Relaxed surfaces of CsCuThSe3 (Cmcm)

Miller indices refer to the conventional cell with roughly a = 4.2 Å, b = 15.8 Å, c = 10.9 Å. A slab's termination, or an adsorbate's site, needn't be the most stable one. Unless it was free, the lattice is the bulk crystal's, which may come from another functional.

A (010) slab (4 Cs, 4 Cu, 12 Se and 4 Th atoms), relaxed in r2SCAN:
24
Lattice="4.2436 0 0 0 10.9841 0 0 0 32.631" pbc="T T F"
Cs 0 8.238 8.596
Se 2.122 6.198 10.447
Se 2.122 10.278 10.447
Se 0 2.746 11.383
Cu 2.122 8.238 11.809
Th 0 0.046 12.335
Th 0 5.447 12.335
Cu 2.122 2.746 12.805
Se 0 8.238 13.209
Se 2.122 0.716 14.204
Se 2.122 4.776 14.204
Cs 2.122 8.238 16.162
Cs 0 2.746 16.469
Se 0 6.208 18.427
Se 0 10.268 18.427
Se 2.122 2.746 19.422
Cu 0 8.238 19.826
Th 2.122 5.538 20.296
Th 2.122 10.939 20.296
Cu 0 2.746 20.822
Se 2.122 8.238 21.248
Se 0 0.706 22.184
Se 0 4.786 22.184
Cs 2.122 2.746 24.035

A (010) slab (4 Cs, 4 Cu, 12 Se and 4 Th atoms), relaxed in r2SCAN:
24
Lattice="4.2436 0 0 0 10.9841 0 0 0 32.1285" pbc="T T F"
Cs 0 2.746 8.627
Se 0 6.16 10.173
Se 0 10.317 10.173
Se 2.122 2.746 11.221
Cu 0 8.238 11.486
Th 2.122 5.53 12.056
Th 2.122 10.946 12.056
Cu 0 2.746 12.653
Se 2.122 8.238 12.964
Se 0 0.69 13.95
Se 0 4.802 13.95
Cs 0 8.238 15.943
Cs 2.122 2.746 16.185
Se 2.122 6.182 18.179
Se 2.122 10.294 18.179
Se 0 2.746 19.164
Cu 2.122 8.238 19.476
Th 0 0.038 20.073
Th 0 5.454 20.073
Cu 2.122 2.746 20.643
Se 0 8.238 20.907
Se 2.122 0.667 21.955
Se 2.122 4.825 21.955
Cs 2.122 8.238 23.502

A (130) slab (8 Cs, 8 Cu, 24 Se and 8 Th atoms), relaxed in r2SCAN:
48
Lattice="10.2233 0 0 0 10.9841 0 0 0 29.0286" pbc="T T F"
Cs 0.531 8.238 8.739
Cu 6.609 8.238 8.938
Se 7.714 6.168 9.052
Se 4.212 8.238 9.054
Se 7.714 10.308 9.052
Th 5.088 5.547 9.75
Th 5.088 10.93 9.75
Cs 9.383 2.746 9.945
Se 2.262 0.678 10.008
Se 2.262 4.814 10.008
Se 5.64 2.746 10.054
Cu 3.256 2.746 10.87
Cu 4.028 8.238 11.579
Cs 8.226 8.238 12.156
Se 1.598 8.238 12.279
Se 5.105 6.219 12.483
Se 5.105 10.257 12.483
Th 2.257 0.022 12.841
Th 2.257 5.47 12.841
Se 9.72 0.723 13.355
Se 3.007 2.746 13.425
Se 9.72 4.769 13.355
Cs 6.669 2.746 13.514
Cu 0.583 2.746 14.201
Cu 1.369 8.238 14.828
Cs 5.506 8.238 15.515
Se 9.167 8.238 15.604
Se 2.454 6.215 15.674
Se 2.454 10.261 15.674
Th 9.917 5.514 16.187
Th 9.917 10.962 16.187
Se 7.07 0.727 16.546
Se 7.07 4.765 16.546
Se 0.354 2.746 16.749
Cs 3.949 2.746 16.873
Cu 8.146 2.746 17.449
Cu 8.919 8.238 18.158
Se 9.913 6.17 19.021
Se 6.535 8.238 18.974
Se 9.913 10.306 19.021
Cs 2.791 8.238 19.084
Th 7.086 0.055 19.278
Th 7.086 5.438 19.278
Se 4.461 0.676 19.976
Se 7.962 2.746 19.974
Se 4.461 4.816 19.976
Cu 5.565 2.746 20.091
Cs 1.42 2.746 20.289

A (021) slab (4 Cs, 4 Cu, 12 Se and 4 Th atoms), relaxed in r2SCAN with the first 8 atoms held:
24
Lattice="4.2436 0 0 2.1218 13.5886 0 0 0 29.2041" pbc="T T F"
Se 2.122 7.741 12.355
Th 4.244 9.419 13.451
Se 2.122 11.097 14.547
Cu 2.122 6.9 14.657
Se 2.122 4.452 14.751
Cs 2.122 0.479 15.17
Se 4.244 7.738 15.808
Th 4.244 4.98 16.685
Se 2.122 13.298 8.335
Cu 4.244 2.127 8.662
Cs 2.122 9.764 8.906
Se 2.122 3.125 9.185
Th 2.122 0.408 10.187
Se 4.244 11.165 11.148
Cs 4.244 4.604 11.763
Se 4.244 0.84 12.194
Cu 2.122 11.995 12.281
Se 4.244 2.181 17.513
Cs 2.122 9.494 18.147
Se 2.122 5.468 18.58
Cu 2.122 3.042 18.725
Se 4.244 12.325 19.159
Th 4.244 0.619 19.817
Se 2.122 2.136 20.983

A (011) slab (6 Cs, 6 Cu, 18 Se and 6 Th atoms), relaxed in r2SCAN:
36
Lattice="4.2436 0 0 0 19.4073 0 0 0 30.5396" pbc="T T F"
Cu 0 4.605 8.614
Se 2.122 5.73 8.783
Se 0 2.231 9.137
Se 2.122 11.285 10.286
Th 2.122 3.497 10.622
Cs 0 7.968 10.558
Se 2.122 15.099 10.785
Th 0 13.171 10.873
Cs 0 18.317 10.897
Se 0 4.642 12.366
Se 2.122 1.218 12.527
Cu 2.122 11.261 12.726
Cu 0 2.385 13.326
Se 2.122 8.998 13.601
Se 0 12.461 13.575
Se 0 17.832 14.746
Cs 2.122 5.212 15.177
Th 2.122 0.378 15.27
Th 0 10.082 15.27
Cs 2.122 14.952 15.362
Se 0 2.332 15.794
Se 2.122 11.167 16.938
Se 0 7.703 16.965
Cu 0 17.779 17.214
Cu 2.122 8.903 17.813
Se 2.122 18.946 18.012
Se 0 15.522 18.174
Cs 0 1.847 19.643
Th 0 6.993 19.667
Se 2.122 5.065 19.754
Th 2.122 16.667 19.917
Cs 0 12.196 19.982
Se 2.122 8.88 20.254
Se 0 17.933 21.403
Se 2.122 14.434 21.757
Cu 0 15.559 21.926

A (010) slab (8 Cs, 8 Cu, 24 Se and 8 Th atoms), relaxed in r2SCAN:
48
Lattice="8.4871 0 0 0 10.9841 0 0 0 32.631" pbc="T T F"
Cs 8.447 8.238 8.527
Cs 2.144 2.746 8.825
Se 2.107 6.171 10.408
Se 6.379 6.2 10.449
Se 2.107 10.305 10.408
Se 6.379 10.277 10.449
Se 4.293 2.746 11.412
Se 8.45 2.746 11.42
Cu 2.14 8.238 11.757
Cu 6.346 8.238 11.789
Th 8.48 0.009 12.335
Th 4.252 5.497 12.29
Th 8.48 5.483 12.335
Th 4.252 10.979 12.29
Cu 2.134 2.746 12.816
Cu 6.365 2.746 12.872
Se 0.022 8.238 13.212
Se 4.226 8.238 13.206
Se 2.14 0.711 14.182
Se 6.35 0.698 14.205
Se 2.14 4.782 14.182
Se 6.35 4.794 14.205
Cs 2.121 8.238 16.19
Cs 6.367 8.238 16.175
Cs 0.001 2.746 16.441
Cs 4.241 2.746 16.456
Se 4.259 6.19 18.426
Se 8.469 6.203 18.449
Se 4.259 10.287 18.426
Se 8.469 10.274 18.449
Se 2.1 2.746 19.419
Se 6.383 2.746 19.425
Cu 4.244 8.238 19.759
Cu 8.475 8.238 19.815
Th 6.356 0.005 20.341
Th 2.129 5.501 20.296
Th 6.356 5.487 20.341
Th 2.129 10.975 20.296
Cu 4.263 2.746 20.842
Cu 8.469 2.746 20.874
Se 2.159 8.238 21.211
Se 6.316 8.238 21.219
Se 0.015 0.679 22.223
Se 4.23 0.708 22.182
Se 0.015 4.813 22.223
Se 4.23 4.785 22.182
Cs 8.465 8.238 23.806
Cs 2.162 2.746 24.104
